Relaxed structures from a DFT study of CH2C(CH2)NC(CH3)NCCH2 adsorbed on Ni-terminated δ-Ni2Si(100) (axes b < a < c)

They can include metastable forms and reference structures, such as a clean host or a free molecule. Learned potentials proposed many of the starting structures, and made any amorphous part.

A slab (C7H9N2Ni48Si24), relaxed in rev-vdW-DF2 with the first 32 atoms held:
90
Lattice="10.2355 0 0 -0.551 10.2207 0 0 0 25" pbc="T T F"
Ni 0.311 1.679 6
Ni 7.85 4.234 6
Ni 5.154 6.789 6
Ni 2.457 9.344 6
Ni 4.737 0.949 6.646
Ni 2.041 3.504 6.646
Ni 9.58 6.059 6.646
Ni 6.883 8.614 6.646
Si 9.008 0.055 6.872
Si 6.311 2.61 6.872
Si 3.615 5.165 6.872
Si 0.918 7.72 6.872
Si 2.542 1.332 7.232
Si -0.155 3.887 7.232
Si 7.384 6.443 7.232
Si 4.687 8.998 7.232
Ni 8.507 2.226 7.459
Ni 5.81 4.782 7.459
Ni 3.114 7.337 7.459
Ni 0.417 9.892 7.459
Ni 6.777 0.401 8.104
Ni 4.081 2.956 8.104
Ni 1.384 5.511 8.104
Ni 8.923 8.067 8.104
Ni 0.762 2.154 8.508
Ni 8.3 4.709 8.508
Ni 5.604 7.264 8.508
Ni 2.907 9.819 8.508
Ni 9.268 0.329 9.154
Ni 6.571 2.884 9.154
Ni 3.874 5.439 9.154
Ni 1.178 7.994 9.154
Si 4.995 1.223 9.343
Si 2.278 3.778 9.252
Si 7.135 8.867 9.276
Si 9.836 6.311 9.406
Si 8.735 2.479 9.762
Si 6.05 5.013 9.801
Si 3.35 7.589 9.779
Si 0.66 10.129 9.772
Ni 2.784 1.597 9.884
Ni 4.932 9.261 9.916
Ni 0.071 4.134 9.965
Ni 7.613 6.67 9.952
Ni 1.777 5.994 10.536
Ni 9.392 8.41 10.531
Ni 7.159 0.925 10.601
Ni 4.505 3.387 10.582
Ni 0.346 1.746 11.025
Ni 2.546 9.427 11.003
Ni 7.912 4.21 11.083
Ni 5.189 6.84 11.057
Ni 2.05 3.535 11.445
Ni 6.85 8.613 11.489
Ni 4.721 0.954 11.599
Si 9.019 0.013 11.736
Ni 9.534 6.005 11.701
Si 3.631 5.193 12.039
Si 2.516 1.329 12.181
Ni 5.827 4.769 12.242
Ni 3.057 7.383 12.216
Ni 0.448 9.846 12.165
Si 6.192 2.543 12.265
Si 7.379 6.502 12.304
Si 0.795 7.611 12.323
Si 4.689 8.999 12.266
Ni 8.46 2.131 12.391
Si -0.163 3.798 12.358
Ni 1.513 5.42 12.916
Ni 6.78 0.317 12.999
Ni 3.899 2.987 12.99
Ni 8.836 8.297 12.978
N 0.414 3.271 14.06
C 1.627 3.963 14.146
N 9.05 1.658 14.178
C 8.42 0.452 14.625
C 10.113 2.211 14.737
C 8.655 9.432 14.674
C 2.809 3.477 14.753
C 7.057 0.526 14.997
H 3.558 4.236 15.007
H 9.699 9.594 14.963
H 6.64 1.505 15.246
H 8.17 8.664 15.296
H 2.772 2.632 15.448
H 6.078 9.889 15.52
H 1.248 1.104 15.977
C 0.398 1.796 16.08
H 0.746 2.676 16.636
H 9.846 1.288 16.651

A slab (C7H9N2Ni48Si24), relaxed in rev-vdW-DF2 with the first 32 atoms held:
90
Lattice="10.2355 0 0 -0.551 10.2207 0 0 0 25" pbc="T T F"
Ni 0.311 1.679 6
Ni 7.85 4.234 6
Ni 5.154 6.789 6
Ni 2.457 9.344 6
Ni 4.737 0.949 6.646
Ni 2.041 3.504 6.646
Ni 9.58 6.059 6.646
Ni 6.883 8.614 6.646
Si 9.008 0.055 6.872
Si 6.311 2.61 6.872
Si 3.615 5.165 6.872
Si 0.918 7.72 6.872
Si 2.542 1.332 7.232
Si -0.155 3.887 7.232
Si 7.384 6.443 7.232
Si 4.687 8.998 7.232
Ni 8.507 2.226 7.459
Ni 5.81 4.782 7.459
Ni 3.114 7.337 7.459
Ni 0.417 9.892 7.459
Ni 6.777 0.401 8.104
Ni 4.081 2.956 8.104
Ni 1.384 5.511 8.104
Ni 8.923 8.067 8.104
Ni 0.762 2.154 8.508
Ni 8.3 4.709 8.508
Ni 5.604 7.264 8.508
Ni 2.907 9.819 8.508
Ni 9.268 0.329 9.154
Ni 6.571 2.884 9.154
Ni 3.874 5.439 9.154
Ni 1.178 7.994 9.154
Si 7.134 8.868 9.226
Si 4.993 1.23 9.347
Si 2.306 3.787 9.384
Si 9.831 6.328 9.365
Si 8.739 2.475 9.775
Si 6.027 5.006 9.801
Si 3.345 7.56 9.786
Si 0.66 10.148 9.768
Ni 2.787 1.594 9.939
Ni 0.082 4.136 9.931
Ni 7.608 6.679 9.916
Ni 4.924 9.248 9.891
Ni 1.741 5.968 10.537
Ni 7.179 0.845 10.552
Ni 4.51 3.399 10.61
Ni 9.375 8.495 10.557
Ni 0.384 1.769 11.034
Ni 7.906 4.282 11.024
Ni 2.512 9.376 11.025
Ni 5.203 6.801 11.059
Ni 6.908 8.594 11.423
Ni 4.749 0.872 11.585
Ni 2.065 3.503 11.63
Ni 9.458 6.084 11.62
Si 9.016 0.074 11.947
Ni 8.499 2.226 12.214
Si 6.281 2.426 12.202
Ni 3.073 7.276 12.198
Si 0.84 7.688 12.199
Si 4.688 8.905 12.186
Ni 0.455 9.922 12.193
Si 2.585 1.324 12.269
Si -0.178 3.907 12.264
Ni 5.831 4.7 12.269
Si 7.306 6.484 12.345
Si 3.472 5.067 12.552
Ni 1.266 5.533 12.877
Ni 8.916 8.259 12.936
Ni 6.859 0.137 12.965
Ni 4.154 2.792 13.041
N 5.549 5.09 14.134
N 6.946 6.861 14.119
C 4.266 4.508 14.231
C 7.56 8.097 14.558
C 6.73 9.319 14.648
C 5.971 6.176 14.753
C 8.912 8.033 14.949
C 3.929 3.423 15.039
H 9.36 7.057 15.144
H 5.731 9.124 15.06
H 2.878 3.174 15.194
H 7.246 10.104 15.222
H 9.366 8.895 15.44
H 4.646 3.04 15.773
H 4.474 7.269 15.807
C 5.355 6.643 16.034
H 5.01 5.786 16.624
H 6.063 7.239 16.624

A slab (C7H9N2Ni48Si24), relaxed in rev-vdW-DF2 with the first 32 atoms held:
90
Lattice="10.2355 0 0 -0.551 10.2207 0 0 0 25" pbc="T T F"
Ni 0.311 1.679 6
Ni 7.85 4.234 6
Ni 5.154 6.789 6
Ni 2.457 9.344 6
Ni 4.737 0.949 6.646
Ni 2.041 3.504 6.646
Ni 9.58 6.059 6.646
Ni 6.883 8.614 6.646
Si 9.008 0.055 6.872
Si 6.311 2.61 6.872
Si 3.615 5.165 6.872
Si 0.918 7.72 6.872
Si 2.542 1.332 7.232
Si -0.155 3.887 7.232
Si 7.384 6.443 7.232
Si 4.687 8.998 7.232
Ni 8.507 2.226 7.459
Ni 5.81 4.782 7.459
Ni 3.114 7.337 7.459
Ni 0.417 9.892 7.459
Ni 6.777 0.401 8.104
Ni 4.081 2.956 8.104
Ni 1.384 5.511 8.104
Ni 8.923 8.067 8.104
Ni 0.762 2.154 8.508
Ni 8.3 4.709 8.508
Ni 5.604 7.264 8.508
Ni 2.907 9.819 8.508
Ni 9.268 0.329 9.154
Ni 6.571 2.884 9.154
Ni 3.874 5.439 9.154
Ni 1.178 7.994 9.154
Si 2.307 3.765 9.348
Si 9.842 6.321 9.333
Si 7.125 8.875 9.269
Si 4.973 1.226 9.377
Si 8.74 2.481 9.777
Si 6.042 5.023 9.788
Si 3.338 7.589 9.795
Si 0.661 10.136 9.762
Ni 0.091 4.138 9.921
Ni 7.627 6.689 9.911
Ni 4.909 9.245 9.925
Ni 2.781 1.578 9.982
Ni 7.107 0.894 10.526
Ni 1.821 5.942 10.535
Ni 4.506 3.393 10.555
Ni 9.399 8.469 10.567
Ni 0.386 1.724 11.027
Ni 7.91 4.292 11.027
Ni 5.19 6.82 11.049
Ni 2.454 9.426 11.088
Ni 6.855 8.572 11.482
Ni 2.06 3.474 11.584
Ni 9.551 6.045 11.576
Si 8.945 0.043 11.716
Ni 4.746 0.917 11.656
Ni 8.506 2.235 12.198
Ni 5.814 4.74 12.212
Si 3.585 5.131 12.246
Ni 3.101 7.343 12.219
Si 0.856 7.636 12.169
Si 6.269 2.519 12.292
Si -0.128 3.875 12.255
Si 7.36 6.428 12.257
Si 4.723 9.003 12.268
Ni 0.292 9.833 12.316
Si 2.499 1.27 12.379
Ni 1.377 5.49 12.879
Ni 7.021 0.342 12.976
Ni 4.074 2.966 12.954
Ni 8.813 8.048 12.968
N 0.459 0.017 14.154
N 2.289 1.36 14.195
C 8.258 0.292 14.606
C 3.298 2.28 14.57
C 8.907 9.661 14.582
C 1.219 0.846 14.852
H 8.49 1.335 14.86
C 8.917 8.304 14.976
H -0.365 7.849 15.254
H 6.914 10.098 15.252
H 8.025 7.906 15.465
C 3.737 2.575 15.807
H 4.533 3.309 15.932
C 0.916 1.21 16.27
H 1.043 2.292 16.416
H 10.131 0.913 16.538
H 3.369 2.093 16.716
H 1.614 0.701 16.951

A slab (C7H9N2Ni48Si24), relaxed in rev-vdW-DF2 with the first 32 atoms held:
90
Lattice="10.2355 0 0 -0.551 10.2207 0 0 0 25" pbc="T T F"
Ni 0.311 1.679 6
Ni 7.85 4.234 6
Ni 5.154 6.789 6
Ni 2.457 9.344 6
Ni 4.737 0.949 6.646
Ni 2.041 3.504 6.646
Ni 9.58 6.059 6.646
Ni 6.883 8.614 6.646
Si 9.008 0.055 6.872
Si 6.311 2.61 6.872
Si 3.615 5.165 6.872
Si 0.918 7.72 6.872
Si 2.542 1.332 7.232
Si -0.155 3.887 7.232
Si 7.384 6.443 7.232
Si 4.687 8.998 7.232
Ni 8.507 2.226 7.459
Ni 5.81 4.782 7.459
Ni 3.114 7.337 7.459
Ni 0.417 9.892 7.459
Ni 6.777 0.401 8.104
Ni 4.081 2.956 8.104
Ni 1.384 5.511 8.104
Ni 8.923 8.067 8.104
Ni 0.762 2.154 8.508
Ni 8.3 4.709 8.508
Ni 5.604 7.264 8.508
Ni 2.907 9.819 8.508
Ni 9.268 0.329 9.154
Ni 6.571 2.884 9.154
Ni 3.874 5.439 9.154
Ni 1.178 7.994 9.154
Si 4.973 1.227 9.344
Si 9.842 6.322 9.343
Si 7.128 8.87 9.276
Si 2.302 3.77 9.354
Si 8.752 2.481 9.758
Si 6.052 5.025 9.791
Si 3.336 7.59 9.793
Si 0.661 10.139 9.763
Ni 0.087 4.14 9.929
Ni 7.626 6.684 9.931
Ni 4.913 9.253 9.907
Ni 2.779 1.58 9.973
Ni 7.133 0.921 10.527
Ni 4.496 3.409 10.545
Ni 1.818 5.943 10.536
Ni 9.415 8.463 10.566
Ni 0.345 1.722 11.031
Ni 5.182 6.836 11.04
Ni 7.907 4.178 11.084
Ni 2.458 9.426 11.086
Ni 6.835 8.581 11.496
Ni 4.747 0.948 11.609
Ni 2.048 3.455 11.591
Ni 9.528 6.03 11.583
Si 8.938 0.024 11.691
Si 6.3 2.562 12.208
Ni 5.796 4.773 12.202
Ni 3.085 7.337 12.219
Si 0.837 7.629 12.189
Si 4.68 9.016 12.241
Si -0.153 3.853 12.257
Si 3.556 5.123 12.252
Si 7.355 6.429 12.276
Ni 0.301 9.845 12.324
Si 2.521 1.262 12.357
Ni 8.53 2.152 12.444
Ni 6.897 0.368 12.929
Ni 4.118 2.971 12.934
Ni 1.35 5.476 12.874
Ni 8.792 8.063 12.95
N 0.502 0.106 14.156
N 2.39 1.354 14.183
C 8.371 0.753 14.368
C 8.866 9.954 14.516
H 8.743 1.773 14.586
C 3.452 2.214 14.558
C 1.288 0.927 14.838
C 8.626 8.621 14.911
H 7.465 0.55 14.981
H 9.465 8.052 15.324
H 7.634 8.38 15.301
C 3.956 2.379 15.795
H 4.787 3.066 15.951
C 0.971 1.373 16.23
H 1.246 2.43 16.359
H 10.142 1.229 16.45
H 3.596 1.832 16.671
H 1.551 0.789 16.96

A slab (C7H9N2Ni48Si24), relaxed in rev-vdW-DF2 with the first 32 atoms held:
90
Lattice="10.2355 0 0 -0.551 10.2207 0 0 0 25" pbc="T T F"
Ni 0.311 1.679 6
Ni 7.85 4.234 6
Ni 5.154 6.789 6
Ni 2.457 9.344 6
Ni 4.737 0.949 6.646
Ni 2.041 3.504 6.646
Ni 9.58 6.059 6.646
Ni 6.883 8.614 6.646
Si 9.008 0.055 6.872
Si 6.311 2.61 6.872
Si 3.615 5.165 6.872
Si 0.918 7.72 6.872
Si 2.542 1.332 7.232
Si -0.155 3.887 7.232
Si 7.384 6.443 7.232
Si 4.687 8.998 7.232
Ni 8.507 2.226 7.459
Ni 5.81 4.782 7.459
Ni 3.114 7.337 7.459
Ni 0.417 9.892 7.459
Ni 6.777 0.401 8.104
Ni 4.081 2.956 8.104
Ni 1.384 5.511 8.104
Ni 8.923 8.067 8.104
Ni 0.762 2.154 8.508
Ni 8.3 4.709 8.508
Ni 5.604 7.264 8.508
Ni 2.907 9.819 8.508
Ni 9.268 0.329 9.154
Ni 6.571 2.884 9.154
Ni 3.874 5.439 9.154
Ni 1.178 7.994 9.154
Si 7.143 8.868 9.237
Si 4.998 1.217 9.35
Si 2.271 3.765 9.257
Si 9.818 6.326 9.429
Si 8.731 2.48 9.803
Si 6.07 5.023 9.763
Si 3.333 7.6 9.765
Si 0.651 10.128 9.783
Ni 2.785 1.59 9.903
Ni 4.941 9.261 9.888
Ni 0.065 4.13 9.959
Ni 7.624 6.689 9.96
Ni 7.181 0.864 10.578
Ni 4.581 3.345 10.556
Ni 1.674 6.016 10.589
Ni 9.389 8.463 10.6
Ni 5.235 6.859 10.996
Ni 2.545 9.459 10.996
Ni 0.374 1.703 11.063
Ni 7.852 4.308 11.087
Ni 6.931 8.625 11.432
Ni 2.054 3.477 11.472
Ni 4.757 0.953 11.621
Si 3.639 5.203 11.595
Ni 9.532 6.001 11.75
Si 9.05 0.065 12.03
Si 2.555 1.329 12.243
Ni 8.514 2.247 12.236
Ni 3.083 7.398 12.162
Si 4.72 8.986 12.182
Ni 0.486 9.83 12.236
Si 6.268 2.491 12.296
Si -0.046 3.884 12.308
Ni 5.745 4.734 12.31
Si 0.839 7.572 12.344
Si 7.269 6.482 12.411
Ni 6.88 0.188 12.988
Ni 3.977 2.985 12.964
Ni 8.862 8.171 12.987
Ni 1.987 5.344 13.091
N 4.939 5.358 13.952
C 3.64 4.758 14.11
N 6.624 6.898 14.119
C 5.458 6.386 14.603
C 7.323 8.07 14.6
C 6.631 9.372 14.697
C 3.557 3.6 14.904
C 8.666 7.879 14.988
H 5.616 9.298 15.105
H 2.577 3.193 15.157
H 9.013 6.863 15.186
H 7.232 10.092 15.273
H 4.035 7.723 15.467
H 9.18 8.688 15.511
H 4.386 3.335 15.573
C 4.764 6.961 15.798
H 4.204 6.175 16.318
H 5.474 7.43 16.491
